Relaxed point defects in TeSe2MgCa2 (Immm)

Each is one defect in a periodic cell, named by the atoms that it adds and removes. Nearby atoms may have rearranged, and its site needn't be the most stable one. Unless it was free, the lattice is the bulk crystal's, which may come from another functional.

Se in place of one Mg atom (Ca16Mg7Se17Te8, charge -4), loosely relaxed in r2SCAN+rVV10:
48
Lattice="8.371 0 -5.904 -8.371 0 -5.904 0 12.554 0" pbc="T T T"
Ca 0.217 8.274 -9.04
Se -2.019 10.667 -8.965
Se -2.069 1.857 -8.869
Se 2.096 1.886 -8.946
Ca -4.166 4.01 -8.852
Ca -0.011 3.97 -8.918
Te -2.049 6.233 -8.925
Ca -4.082 8.541 -8.897
Se 2.092 10.643 -8.866
Mg 0.031 12.478 -8.936
Te 2.095 5.796 -7.887
Se -3.608 8.417 -6.139
Se 7.797 8.412 -6.141
Ca -6.275 2.298 -5.984
Ca 2.099 2.681 -6.031
Mg -2.221 6.181 -5.969
Mg 6.414 6.179 -5.965
Ca -6.283 9.778 -5.951
Ca 2.09 10.349 -5.957
Ca -1.907 10.494 -6.01
Ca 6.099 10.494 -6.01
Te -4.293 12.441 -5.986
Te 0.132 0.153 -5.936
Te 4.056 0.151 -5.928
Ca -2.183 2.111 -5.919
Ca 6.375 2.112 -5.917
Se -4.128 4.176 -5.946
Se 8.319 4.175 -5.935
Se 0.046 8.347 -5.912
Se 4.14 8.35 -5.912
Se -0.335 4.203 -5.806
Se 4.525 4.208 -5.814
Mg 2.098 6.744 -5.458
Se -6.28 7.231 -4.863
Ca -4.402 8.267 -3.141
Se -2.164 10.669 -3.063
Se -2.117 1.858 -2.964
Se 2.094 1.968 -3.036
Ca -4.177 3.976 -3.026
Te -2.131 6.238 -3.018
Ca -0.094 8.546 -2.995
Se 2.096 10.571 -2.998
Mg -4.213 12.481 -3.028
Mg -0.036 12.515 -2.996
Mg 4.223 12.511 -2.99
Ca -0.016 4.012 -2.943
Te 2.097 6.295 -2.805
Te 0.114 12.445 -0.086

Se in place of one Mg atom (Ca16Mg7Se17Te8, charge -1, atomic moments summing to 0.6 μB), loosely relaxed in r2SCAN+rVV10:
48
Lattice="8.371 0 -5.904 -8.371 0 -5.904 0 12.554 0" pbc="T T T"
Ca -0.138 3.816 -8.971
Ca 0.05 8.488 -8.96
Se -2.175 1.832 -8.898
Se 2.088 1.891 -8.914
Te -2.069 6.246 -8.929
Se -2.061 10.602 -8.902
Se 2.079 10.625 -8.864
Mg -0.008 12.487 -8.915
Te 1.937 5.943 -8.402
Se -3.879 8.327 -6.051
Ca 6.252 2.204 -5.957
Ca -6.268 2.347 -5.964
Ca 2.102 2.352 -5.958
Se -0.017 4.326 -5.95
Mg -2.102 6.188 -5.978
Mg 6.369 6.193 -5.963
Se 4.18 8.259 -5.951
Se 8.101 8.325 -6.008
Ca -1.992 10.397 -5.952
Te 0.069 0.041 -5.941
Te 4.118 0.018 -5.942
Ca -2.085 2.194 -5.943
Se -4.048 4.232 -5.939
Se 8.259 4.229 -5.936
Se 4.218 4.335 -5.92
Se 0.006 8.248 -5.931
Ca -6.286 10.131 -5.915
Ca 2.077 10.276 -5.926
Ca 6.211 10.389 -5.942
Te -4.238 12.516 -5.942
Mg 2.182 6.452 -5.6
Se -6.017 7.096 -4.721
Se -2.079 1.895 -2.992
Se 2.075 1.947 -3.002
Ca -4.157 3.927 -3.046
Ca -0.009 4.041 -2.955
Te -2.165 6.267 -3.013
Ca -0.025 8.516 -2.986
Ca 4.214 8.514 -3.014
Ca -4.186 8.577 -3.008
Se -2.1 10.645 -2.999
Se 2.094 10.591 -2.974
Mg -4.196 12.542 -3.01
Mg 4.135 12.525 -2.97
Mg 0.009 12.551 -2.971
Ca 4.167 4.026 -2.948
Te 2.088 6.288 -2.858
Te 0.047 12.531 -0.041

Se in place of one Mg atom (Ca16Mg7Se17Te8, charge -3, atomic moments summing to 0.6 μB), loosely relaxed in r2SCAN+rVV10:
48
Lattice="8.371 0 -5.904 -8.371 0 -5.904 0 12.554 0" pbc="T T T"
Ca 0.138 8.364 -9.025
Se -2.021 10.651 -8.954
Se -2.086 1.867 -8.881
Se 2.097 1.896 -8.927
Ca -4.178 4.021 -8.859
Ca -0.023 3.957 -8.918
Te -2.056 6.239 -8.929
Ca -4.104 8.541 -8.904
Se 2.092 10.635 -8.876
Mg 0.019 12.494 -8.938
Te 2.092 5.899 -8.053
Se -3.711 8.398 -6.118
Se 7.9 8.395 -6.119
Ca -6.275 2.316 -5.971
Ca 2.098 2.519 -5.985
Mg -2.214 6.178 -5.972
Mg 6.405 6.176 -5.97
Ca 2.093 10.322 -5.953
Ca -1.95 10.456 -5.999
Ca 6.141 10.455 -5.997
Te -4.284 12.464 -5.971
Te 0.114 0.102 -5.938
Te 4.078 0.099 -5.932
Ca -2.148 2.143 -5.928
Ca 6.336 2.144 -5.93
Se -4.103 4.195 -5.944
Se 4.41 4.237 -5.853
Se 8.293 4.193 -5.936
Se 0.025 8.326 -5.923
Se 4.163 8.327 -5.923
Ca -6.278 9.854 -5.913
Se -0.222 4.233 -5.85
Mg 2.098 6.701 -5.513
Se -6.274 7.098 -4.718
Ca -4.317 8.361 -3.122
Se -2.101 1.871 -2.976
Se 2.094 1.956 -3.022
Ca -4.165 3.964 -3.024
Ca -0.007 4.022 -2.951
Te -2.126 6.241 -3.024
Ca -0.074 8.544 -3.002
Se 2.095 10.578 -2.986
Se -2.158 10.654 -3.05
Mg -4.2 12.496 -3.03
Mg -0.025 12.518 -2.984
Mg 4.212 12.516 -2.98
Te 2.094 6.306 -2.835
Te 0.102 12.466 -0.073

Te in place of one Ca atom (Ca15Mg8Se16Te9, charge -4), loosely relaxed in r2SCAN+rVV10:
48
Lattice="8.371 0 -5.904 -8.371 0 -5.904 0 12.554 0" pbc="T T T"
Mg -0.07 0.319 -8.867
Se -2.81 1.504 -8.863
Se 2.812 1.525 -8.861
Te -0.014 3.092 -8.856
Te -2.128 6.285 -8.866
Te 2.142 6.279 -8.866
Ca 0.011 8.436 -8.867
Ca -4.129 8.554 -8.867
Ca 4.146 8.557 -8.867
Se -2.017 10.497 -8.869
Se 2.026 10.496 -8.868
Ca -1.936 2.389 -6.278
Ca 1.93 2.396 -6.287
Mg -2.072 6.278 -5.952
Mg 2.059 6.275 -5.954
Ca -2.105 10.325 -5.977
Ca 2.112 10.325 -5.984
Se -4.189 4.346 -5.912
Se 4.182 4.345 -5.909
Mg -6.313 6.27 -5.874
Mg 6.301 6.275 -5.874
Se -4.18 8.245 -5.915
Se 4.19 8.247 -5.912
Se 0.004 8.278 -5.899
Ca 6.269 10.327 -5.855
Te -4.184 12.538 -5.909
Te 0.003 12.55 -5.894
Te 4.186 12.539 -5.916
Ca -6.26 10.325 -5.849
Se -0.011 4.572 -5.69
Ca -6.439 2.394 -5.525
Ca 6.439 2.388 -5.538
Mg 0.004 0.164 -2.968
Se -1.941 1.98 -2.97
Se 1.946 1.983 -2.975
Ca 4.145 3.95 -2.957
Ca -4.127 3.955 -2.956
Ca 0.003 4.065 -2.956
Te -2.148 6.33 -2.955
Te 2.158 6.326 -2.958
Ca 0.003 8.47 -2.964
Se -2.005 10.539 -2.963
Se 2.009 10.534 -2.962
Mg -3.72 12.479 -2.968
Mg 3.712 12.47 -2.969
Se -0.007 4.56 -0.221
Se 0.004 8.278 -0.026
Te 0.006 12.55 -0.035

Te in place of one Ca atom (Ca15Mg8Se16Te9, charge -3, atomic moments summing to 0.6 μB), relaxed in r2SCAN+rVV10:
48
Lattice="8.371 0 -5.904 -8.371 0 -5.904 0 12.554 0" pbc="T T T"
Se -2.848 1.773 -8.861
Se 2.873 1.811 -8.871
Te 0.02 2.578 -8.868
Te -2.063 6.189 -8.867
Te 2.071 6.198 -8.866
Ca 0.003 8.417 -8.865
Ca -4.098 8.5 -8.865
Ca 4.1 8.514 -8.865
Se -2.027 10.538 -8.865
Se 2.013 10.558 -8.864
Mg -0.053 12.358 -8.866
Ca -1.988 2.362 -6.166
Ca 1.988 2.365 -6.184
Mg -2.054 6.265 -5.954
Mg 2.042 6.262 -5.952
Te -4.182 0.002 -5.912
Te 4.186 0.005 -5.912
Se -4.186 4.401 -5.915
Se 4.184 4.398 -5.911
Mg -6.327 6.261 -5.875
Mg 6.318 6.266 -5.873
Se -4.185 8.249 -5.913
Se 4.186 8.25 -5.912
Se 0.003 8.282 -5.907
Ca -6.257 10.321 -5.887
Ca -2.115 10.316 -5.933
Ca 2.114 10.321 -5.94
Ca 6.255 10.318 -5.893
Te -0.002 12.521 -5.828
Ca -6.379 2.364 -5.652
Ca 6.385 2.363 -5.655
Se -0.008 4.511 -5.741
Mg -3.789 0 -2.959
Mg 3.768 0.005 -2.96
Mg 0.001 0.171 -2.962
Se -1.94 2.002 -2.961
Se 1.947 2.005 -2.961
Ca -4.024 4.11 -2.962
Ca 0.001 4.094 -2.961
Ca 4.044 4.089 -2.961
Te -2.077 6.413 -2.961
Te 2.087 6.392 -2.962
Ca 0.009 8.595 -2.961
Se -2.102 10.559 -2.961
Se 2.105 10.556 -2.961
Se -0.006 4.51 -0.179
Te -0.001 12.523 -0.097
Se 0.002 8.283 -0.014

Ca in place of one Se atom (Ca17Mg8Se15Te8, charge +2), relaxed in r2SCAN+rVV10:
48
Lattice="8.371 0 -5.904 -8.371 0 -5.904 0 12.554 0" pbc="T T T"
Te -2.04 6.193 -9.175
Te 2.041 6.193 -9.167
Se -2.103 1.881 -8.863
Se 2.107 1.88 -8.862
Ca 0.002 8.59 -8.903
Se -2.108 10.592 -8.859
Se 2.108 10.594 -8.857
Mg -0.001 12.504 -8.908
Ca 0.002 3.822 -8.793
Te -4.18 0.027 -5.907
Te 4.186 0.019 -5.907
Te 8.365 0.019 -5.907
Ca 2.038 2.147 -5.906
Ca -2.039 2.157 -5.908
Ca -6.312 2.277 -5.906
Ca 6.305 2.269 -5.908
Se 3.899 4.244 -5.907
Se -3.898 4.26 -5.909
Se -0.002 4.344 -5.908
Ca 8.354 5.786 -5.906
Mg -5.307 6.293 -5.912
Mg -1.914 6.258 -5.926
Mg 1.898 6.256 -5.918
Mg 5.274 6.293 -5.905
Se -0.007 8.139 -5.909
Se -3.906 8.299 -5.91
Se 3.898 8.31 -5.908
Se -8.355 8.536 -5.908
Ca -6.231 10.381 -5.908
Ca -2.036 10.38 -5.909
Ca 2.026 10.384 -5.908
Ca 6.237 10.365 -5.908
Te -0.005 12.542 -5.907
Se -2.103 1.881 -2.952
Se 2.105 1.881 -2.95
Ca 0 3.825 -3.02
Ca -4.186 3.906 -2.956
Ca 4.183 3.906 -2.955
Ca -4.186 8.547 -2.957
Ca 4.183 8.548 -2.958
Se -2.108 10.592 -2.958
Se 2.107 10.595 -2.959
Mg -4.184 12.513 -2.954
Mg 4.187 12.513 -2.957
Ca 0.001 8.588 -2.914
Mg 0 12.507 -2.907
Te 2.039 6.192 -2.652
Te -2.042 6.193 -2.629

Ca in place of one Se atom (Ca17Mg8Se15Te8, charge +4), relaxed in r2SCAN+rVV10:
48
Lattice="8.371 0 -5.904 -8.371 0 -5.904 0 12.554 0" pbc="T T T"
Ca 0 6.075 -11.805
Te -1.997 6.143 -9.274
Te 1.994 6.144 -9.282
Se -2.096 1.902 -8.899
Se 2.095 1.902 -8.9
Ca 0 8.628 -8.906
Se -2.118 10.596 -8.866
Se 2.115 10.595 -8.865
Mg -0.003 12.491 -8.905
Ca -0.002 3.803 -8.658
Mg -1.911 6.275 -5.96
Ca -6.037 2.126 -5.911
Ca -2.014 2.135 -5.909
Ca 2.012 2.134 -5.909
Ca 6.037 2.124 -5.91
Se -3.852 4.231 -5.906
Se 3.849 4.229 -5.903
Se -0.001 4.376 -5.911
Mg -5.205 6.285 -5.901
Mg 1.908 6.275 -5.943
Mg 5.201 6.285 -5.894
Se -0.003 8.104 -5.91
Se -3.84 8.284 -5.909
Se 3.835 8.282 -5.905
Ca -1.972 10.339 -5.908
Ca 1.967 10.339 -5.907
Ca -6.211 10.441 -5.908
Ca 6.207 10.443 -5.908
Te -4.07 12.512 -5.908
Te -0.002 12.54 -5.909
Te 4.066 12.513 -5.91
Ca -0.003 3.814 -3.161
Ca -4.184 3.91 -2.954
Ca 4.179 3.909 -2.954
Ca -4.18 8.545 -2.954
Ca 4.18 8.547 -2.955
Se -2.113 10.595 -2.95
Se 2.108 10.596 -2.951
Mg -4.187 12.479 -2.957
Mg 4.181 12.478 -2.957
Se -2.092 1.901 -2.921
Se 2.09 1.9 -2.92
Ca -0.001 8.616 -2.91
Mg -0.004 12.492 -2.911
Te -1.997 6.139 -2.506
Te 1.99 6.14 -2.514
Te 0.001 0.201 -0.003
Se -0.003 8.712 -0.002

Ca in place of one Se atom (Ca17Mg8Se15Te8, charge +3, atomic moments summing to 0.2 μB), loosely relaxed in r2SCAN+rVV10:
48
Lattice="8.371 0 -5.904 -8.371 0 -5.904 0 12.554 0" pbc="T T T"
Te -2.038 6.178 -9.236
Te 2.037 6.176 -9.239
Se -2.097 1.886 -8.879
Se 2.098 1.884 -8.879
Ca 0.002 8.604 -8.9
Se -2.11 10.592 -8.862
Se 2.108 10.594 -8.86
Mg -0.002 12.494 -8.908
Ca -0.001 3.822 -8.754
Te -4.147 0.012 -5.907
Te -0.004 -0.001 -5.906
Te 4.146 0.007 -5.907
Ca 2.039 2.144 -5.908
Ca -6.222 2.221 -5.908
Ca -2.04 2.152 -5.909
Ca 6.219 2.219 -5.909
Se -3.888 4.25 -5.908
Se 3.884 4.242 -5.906
Se -0.002 4.355 -5.91
Mg -5.25 6.306 -5.911
Mg -1.911 6.267 -5.927
Mg 1.9 6.267 -5.912
Mg 5.234 6.3 -5.903
Se -0.005 8.124 -5.909
Se -3.865 8.292 -5.91
Se 3.858 8.293 -5.907
Se -8.362 8.59 -5.908
Ca -6.22 10.403 -5.908
Ca -2.011 10.371 -5.908
Ca 2.003 10.373 -5.908
Ca 6.221 10.394 -5.908
Ca -0.003 3.825 -3.065
Ca -4.187 3.901 -2.955
Ca 4.182 3.9 -2.955
Ca -4.185 8.554 -2.956
Ca 4.182 8.556 -2.956
Se -2.109 10.592 -2.954
Se 2.106 10.595 -2.955
Mg -4.185 12.493 -2.954
Mg 4.185 12.493 -2.956
Se -2.097 1.886 -2.938
Se 2.095 1.885 -2.936
Ca 0.001 8.601 -2.916
Mg -0.002 12.495 -2.907
Te -2.039 6.176 -2.566
Te 2.034 6.174 -2.582
Te -0.002 0.067 -0.004
Ca -0.006 5.86 -0.004

Ca in place of one Se atom (Ca17Mg8Se15Te8, charge +1, atomic moments summing to 0.4 μB), loosely relaxed in r2SCAN+rVV10:
48
Lattice="8.371 0 -5.904 -8.371 0 -5.904 0 12.554 0" pbc="T T T"
Te -2.055 6.21 -9.034
Te 2.053 6.208 -9.04
Se -2.103 1.873 -8.858
Se 2.105 1.874 -8.858
Ca 0.001 8.575 -8.893
Se -2.109 10.593 -8.855
Se 2.106 10.597 -8.854
Mg -0.002 12.509 -8.904
Ca 0 3.845 -8.814
Te -4.19 0.032 -5.907
Te 4.192 0.025 -5.907
Ca -2.062 2.169 -5.908
Ca 2.063 2.161 -5.906
Ca -6.357 2.318 -5.907
Ca 6.35 2.313 -5.908
Se -3.968 4.244 -5.909
Se 3.969 4.233 -5.906
Se 0.004 4.3 -5.907
Ca 8.357 5.757 -5.906
Mg -5.418 6.281 -5.91
Mg -1.922 6.254 -5.911
Mg 1.912 6.253 -5.911
Mg 5.403 6.281 -5.911
Se -0.004 8.168 -5.909
Se -3.986 8.303 -5.911
Se 3.971 8.301 -5.908
Se -8.36 8.532 -5.909
Ca -6.231 10.371 -5.909
Ca -2.053 10.356 -5.908
Ca 2.046 10.359 -5.908
Ca 6.233 10.358 -5.908
Te -0.002 12.542 -5.907
Se -2.104 1.874 -2.958
Se 2.104 1.874 -2.956
Ca -0.003 3.845 -3.001
Ca -4.186 3.921 -2.955
Ca 4.184 3.92 -2.956
Ca -4.188 8.535 -2.958
Ca 4.182 8.532 -2.958
Se -2.108 10.593 -2.961
Se 2.106 10.597 -2.962
Mg -4.185 12.513 -2.954
Mg 4.186 12.513 -2.957
Ca 0.001 8.575 -2.923
Mg 0 12.51 -2.911
Te -2.056 6.212 -2.782
Te 2.048 6.205 -2.779
Te -0.002 0.005 -0.003

Ca in place of one Te atom (Ca17Mg8Se16Te7, charge +2), loosely relaxed in r2SCAN+rVV10:
48
Lattice="8.371 0 -5.904 -8.371 0 -5.904 0 12.554 0" pbc="T T T"
Ca 0.647 0.057 -10.703
Se -1.964 1.813 -8.951
Se 2.017 1.91 -8.965
Te -2.072 6.27 -8.966
Se 1.939 10.698 -8.953
Ca 0 4.033 -8.931
Te 2.074 6.285 -8.949
Ca -0.021 8.515 -8.929
Se -2.033 10.685 -8.927
Mg -0.381 12.485 -7.984
Ca -6.134 2.581 -6.134
Ca -6.18 9.997 -6.116
Ca 6.246 2.306 -6.036
Se 0.003 4.318 -5.988
Se 4.161 4.335 -5.984
Se -4.073 4.418 -5.99
Mg -6.312 6.281 -5.976
Mg -1.997 6.28 -5.973
Mg 2.064 6.276 -5.961
Mg 6.226 6.278 -5.998
Se -4.104 8.149 -5.975
Se -0.009 8.238 -5.986
Se 4.153 8.22 -5.978
Ca 6.246 10.245 -6.018
Te 4.213 12.55 -5.979
Te -4.404 0.001 -5.942
Ca -2.126 2.273 -5.904
Ca 2.092 2.263 -5.941
Ca -2.151 10.274 -5.881
Ca 2.086 10.288 -5.932
Te -0.024 12.552 -5.433
Ca 4.236 4.048 -3.064
Mg -4.12 0.022 -2.993
Se -2.176 1.973 -2.982
Se 2.177 1.988 -3.007
Ca -0.008 4.004 -3.048
Ca -4.195 4.065 -3.017
Te -2.084 6.279 -3.003
Te 2.094 6.271 -2.994
Ca -4.206 8.504 -3.006
Ca -0.014 8.538 -3.045
Ca 4.22 8.492 -3.049
Se -2.181 10.583 -2.966
Se 2.155 10.562 -2.999
Mg 4.077 12.542 -3.037
Mg -0.09 12.523 -2.365
Se -0.012 4.311 -0.078
Se -0.032 8.225 -0.076

Ca in place of one Te atom (Ca17Mg8Se16Te7, charge +4), loosely relaxed in r2SCAN+rVV10:
48
Lattice="8.371 0 -5.904 -8.371 0 -5.904 0 12.554 0" pbc="T T T"
Se -0.044 4.311 -11.758
Se -0.049 8.247 -11.757
Mg 4.064 0.001 -8.852
Se 2.011 1.882 -8.864
Se 2.011 10.672 -8.864
Se -1.93 1.966 -8.821
Ca -4.243 4.072 -8.783
Ca -0.03 4.102 -8.815
Ca 4.078 4.084 -8.806
Te -2.15 6.278 -8.845
Te 2.026 6.282 -8.811
Ca -4.239 8.486 -8.781
Ca -0.033 8.455 -8.816
Ca 4.079 8.47 -8.807
Se -1.929 10.593 -8.822
Mg -3.441 0.003 -8.564
Mg 0.107 0 -8.562
Ca 2.003 2.498 -6
Ca 2.001 10.058 -5.997
Te -4.317 0 -5.913
Se -4.199 4.365 -5.85
Mg -6.336 6.273 -5.857
Mg -2.148 6.279 -5.864
Mg 6.234 6.284 -5.855
Se -0.108 8.182 -5.852
Te 0.018 0.001 -5.763
Te 4.286 0.005 -5.773
Ca -2.157 2.322 -5.797
Ca -6.245 2.425 -5.823
Ca 6.126 2.51 -5.806
Se -0.109 4.373 -5.85
Se 4.065 4.405 -5.827
Mg 1.955 6.275 -5.802
Se 4.064 8.15 -5.826
Se -4.202 8.19 -5.85
Ca -6.246 10.13 -5.825
Ca 6.121 10.051 -5.805
Ca -2.161 10.233 -5.8
Mg 2.268 0 -4.094
Ca -0.136 4.11 -2.899
Te -2.207 6.272 -2.863
Te 2.013 6.279 -2.861
Ca -0.134 8.442 -2.9
Se -2.307 2.009 -2.797
Se 1.927 2.056 -2.817
Se -2.309 10.546 -2.797
Se 1.922 10.497 -2.819
Ca -0.391 0.002 -2.681

Ca in place of one Te atom (Ca17Mg8Se16Te7, charge -2), loosely relaxed in r2SCAN+rVV10:
48
Lattice="8.371 0 -5.904 -8.371 0 -5.904 0 12.554 0" pbc="T T T"
Se 0.011 4.432 -11.772
Se 0.031 8.14 -11.764
Mg -0.232 0.043 -10.009
Se 2.115 1.916 -8.863
Se 2.102 10.599 -8.883
Mg 3.944 12.524 -8.912
Ca 0.042 3.889 -8.815
Ca 4.104 4.111 -8.837
Te -1.949 6.243 -8.824
Te 2.004 6.266 -8.797
Ca -4.058 8.356 -8.772
Ca 4.093 8.446 -8.849
Ca 0.047 8.604 -8.814
Mg -3.826 12.484 -8.808
Se -2.125 1.992 -8.713
Ca -4.132 4.174 -8.75
Se -2.04 10.542 -8.747
Ca -6.561 2.1 -5.989
Ca 2.133 10.304 -5.967
Ca -6.541 10.447 -6.014
Te -4.248 0.001 -5.919
Te 4.356 0.02 -5.851
Ca 2.113 2.241 -5.93
Se -0.007 4.312 -5.853
Se 4.125 4.434 -5.864
Mg -6.258 6.277 -5.855
Mg -2.166 6.279 -5.856
Mg 6.27 6.282 -5.936
Se 4.149 8.11 -5.873
Se -4.236 8.224 -5.867
Ca -2.109 2.248 -5.782
Se -4.246 4.329 -5.848
Mg 2.027 6.274 -5.815
Se 0.006 8.247 -5.849
Ca -2.116 10.303 -5.816
Ca 6.246 2.562 -5.67
Ca 6.251 10.011 -5.728
Te 0.036 12.537 -5.536
Se 2.538 10.406 -3.097
Se 2.361 2.185 -3.042
Se -2.303 2.137 -2.864
Ca -0.005 3.942 -2.888
Te -2.042 6.316 -2.944
Te 2.026 6.312 -2.892
Ca 0.02 8.749 -2.879
Se -2.36 10.481 -2.889
Mg 1.213 12.507 -2.941
Ca -1.229 0.006 -1.411

Ca in place of one Te atom (Ca17Mg8Se16Te7, charge +3, atomic moments summing to 0.2 μB), loosely relaxed in r2SCAN+rVV10:
48
Lattice="8.371 0 -5.904 -8.371 0 -5.904 0 12.554 0" pbc="T T T"
Se -0.042 4.339 -11.756
Se -0.051 8.217 -11.755
Mg 4.077 0.001 -8.866
Se 2.023 1.892 -8.841
Se -1.949 1.988 -8.793
Ca -4.231 4.059 -8.785
Ca -0.029 4.102 -8.81
Ca 4.075 4.066 -8.811
Te -2.152 6.278 -8.817
Te 2.031 6.278 -8.785
Ca -4.229 8.497 -8.784
Ca -0.028 8.455 -8.81
Ca 4.076 8.491 -8.81
Se -1.948 10.571 -8.794
Se 2.025 10.663 -8.84
Mg 0.099 0.001 -8.684
Mg -3.449 0.003 -8.606
Ca 2.009 2.498 -5.986
Ca 2.007 10.057 -5.983
Te -4.287 -0.001 -5.932
Se -4.258 4.328 -5.852
Mg -6.32 6.275 -5.859
Mg -2.192 6.277 -5.863
Se -4.259 8.227 -5.853
Se -0.106 8.175 -5.85
Te 0.001 0.001 -5.766
Te 4.245 0.002 -5.757
Ca -6.348 2.307 -5.828
Ca -2.158 2.319 -5.794
Ca 6.225 2.398 -5.805
Se -0.106 4.38 -5.85
Se 4.126 4.369 -5.831
Mg 2.002 6.278 -5.804
Mg 6.224 6.282 -5.85
Se 4.127 8.187 -5.83
Ca -6.352 10.248 -5.828
Ca -2.16 10.236 -5.792
Ca 6.221 10.161 -5.805
Mg 2.204 0.001 -4.1
Ca -0.136 4.11 -2.901
Te -2.22 6.278 -2.888
Te 2.023 6.279 -2.885
Ca -0.135 8.446 -2.901
Se 1.941 10.474 -2.851
Se -2.307 2.006 -2.823
Se 1.942 2.081 -2.849
Se -2.307 10.549 -2.822
Ca -0.368 0.001 -2.507

Ca in place of one Te atom (Ca17Mg8Se16Te7, charge +1, atomic moments summing to 0.4 μB), loosely relaxed in r2SCAN+rVV10:
48
Lattice="8.371 0 -5.904 -8.371 0 -5.904 0 12.554 0" pbc="T T T"
Ca 0.698 12.536 -10.339
Se 2.198 2.036 -9.031
Te -2.048 6.276 -8.985
Se 2.213 10.501 -9.037
Se -2.176 1.98 -8.914
Ca 0.01 3.992 -8.936
Te 2.071 6.277 -8.946
Ca 0.011 8.556 -8.943
Se -2.153 10.586 -8.934
Mg -0.859 0.014 -7.948
Ca -6.161 2.489 -6.108
Ca -6.154 10.05 -6.119
Te 4.213 0.002 -5.985
Ca 2.064 2.225 -6.021
Ca 6.267 2.29 -5.994
Se 0.007 4.328 -5.994
Se 4.16 4.332 -5.981
Se -4.116 4.421 -5.991
Mg -6.283 6.263 -5.971
Mg -2.008 6.278 -6.017
Mg 2.096 6.28 -5.977
Mg 6.244 6.281 -6.009
Se -4.103 8.131 -6.004
Se 0.009 8.234 -6.001
Se 4.157 8.221 -5.989
Ca 2.061 10.335 -6.026
Ca 6.257 10.262 -6.002
Te -4.301 12.547 -5.985
Ca -2.14 2.33 -5.852
Ca -2.137 10.228 -5.855
Te -0.057 0.002 -5.437
Ca 4.182 4.089 -3.058
Ca 4.192 8.47 -3.069
Ca 0.002 8.567 -3.054
Mg 4.017 12.552 -3.061
Se 2.139 1.986 -3.022
Ca 0.003 3.985 -3.044
Ca -4.158 4.095 -3.011
Te -2.031 6.271 -3.031
Te 2.065 6.281 -3.009
Ca -4.146 8.447 -3.02
Se 2.146 10.564 -3.03
Mg -4.094 12.546 -3.012
Se -2.153 1.98 -2.942
Se -2.146 10.573 -2.948
Mg -0.022 0.011 -2.302
Se -0.002 4.319 -0.082
Se -0.01 8.235 -0.087

Ca in place of one Te atom (Ca17Mg8Se16Te7, charge -1, atomic moments summing to 0.3 μB), loosely relaxed in r2SCAN+rVV10:
48
Lattice="8.371 0 -5.904 -8.371 0 -5.904 0 12.554 0" pbc="T T T"
Se 0.019 4.413 -11.765
Se 0.024 8.153 -11.77
Mg -0.235 0.001 -9.937
Se 2.109 1.935 -8.873
Ca 4.085 8.44 -8.856
Se 2.105 10.61 -8.883
Mg 3.953 12.537 -8.912
Ca 0.055 3.917 -8.798
Ca 4.098 4.114 -8.84
Te -1.951 6.26 -8.831
Te 2.011 6.27 -8.796
Ca -4.077 8.357 -8.769
Ca 0.057 8.61 -8.801
Mg -3.838 12.505 -8.811
Se -2.097 1.99 -8.742
Ca -4.112 4.183 -8.749
Se -2.056 10.541 -8.742
Ca -6.534 2.09 -5.992
Ca 2.122 10.321 -5.956
Ca -6.544 10.482 -5.997
Te -4.241 0.004 -5.924
Te 4.363 0.01 -5.856
Ca 2.113 2.238 -5.936
Se -4.233 4.33 -5.852
Se -0.011 4.311 -5.854
Se 4.123 4.437 -5.865
Mg -6.25 6.28 -5.859
Mg -2.173 6.279 -5.852
Mg 6.26 6.28 -5.938
Se 4.127 8.112 -5.878
Se -4.232 8.22 -5.869
Ca -2.105 2.24 -5.803
Mg 2.02 6.275 -5.82
Se 0.001 8.253 -5.849
Ca -2.113 10.309 -5.813
Ca 6.23 2.57 -5.694
Ca 6.227 9.989 -5.702
Te 0.032 12.547 -5.531
Se 2.507 10.41 -3.075
Se 2.403 2.182 -3.05
Mg 1.217 12.538 -2.956
Se -2.315 2.118 -2.867
Ca 0.004 3.923 -2.901
Te -2.046 6.295 -2.944
Te 2.026 6.299 -2.896
Ca 0.018 8.708 -2.896
Se -2.35 10.457 -2.878
Ca -1.221 0 -1.413

Mg in place of one Se atom (Ca16Mg9Se15Te8, charge +2), relaxed in r2SCAN+rVV10:
48
Lattice="8.371 0 -5.904 -8.371 0 -5.904 0 12.554 0" pbc="T T T"
Te -2.087 6.234 -9.013
Te 2.091 6.237 -8.988
Se -2.081 1.929 -8.888
Se 2.082 1.927 -8.888
Ca 0.001 3.953 -8.859
Ca 0.003 8.546 -8.867
Se -2.091 10.596 -8.859
Se 2.089 10.601 -8.857
Mg -0.002 12.531 -8.884
Ca -4.188 3.943 -8.847
Ca 4.184 3.944 -8.849
Ca -4.197 8.56 -8.832
Ca 4.196 8.561 -8.833
Se -0.006 4.341 -5.953
Te -4.19 0.003 -5.911
Te -0.004 0.01 -5.904
Te 8.368 0.026 -5.904
Ca -2.074 2.193 -5.931
Ca 2.068 2.18 -5.931
Ca -6.264 2.276 -5.921
Ca 6.261 2.272 -5.921
Se -4.008 4.296 -5.888
Se 3.996 4.275 -5.886
Mg -1.97 6.271 -5.944
Mg 1.954 6.266 -5.937
Se -0.006 8.147 -5.89
Se -8.345 8.236 -5.894
Se -3.98 8.288 -5.88
Se 3.977 8.296 -5.878
Ca -6.271 10.316 -5.897
Ca -2.037 10.35 -5.899
Ca 6.279 10.299 -5.895
Ca 2.027 10.352 -5.899
Te 4.19 12.55 -5.912
Mg -5.537 6.348 -5.835
Mg 5.496 6.33 -5.84
Ca -0.001 3.866 -3.115
Se -2.098 1.906 -2.951
Se 2.097 1.904 -2.95
Mg -4.19 12.51 -2.961
Mg 4.191 12.509 -2.963
Ca 0.004 8.553 -2.931
Se -2.085 10.594 -2.94
Se 2.086 10.599 -2.941
Mg -0.002 12.514 -2.921
Te -2.044 6.198 -2.702
Te 2.047 6.194 -2.718
Mg -0.013 5.564 -0.289
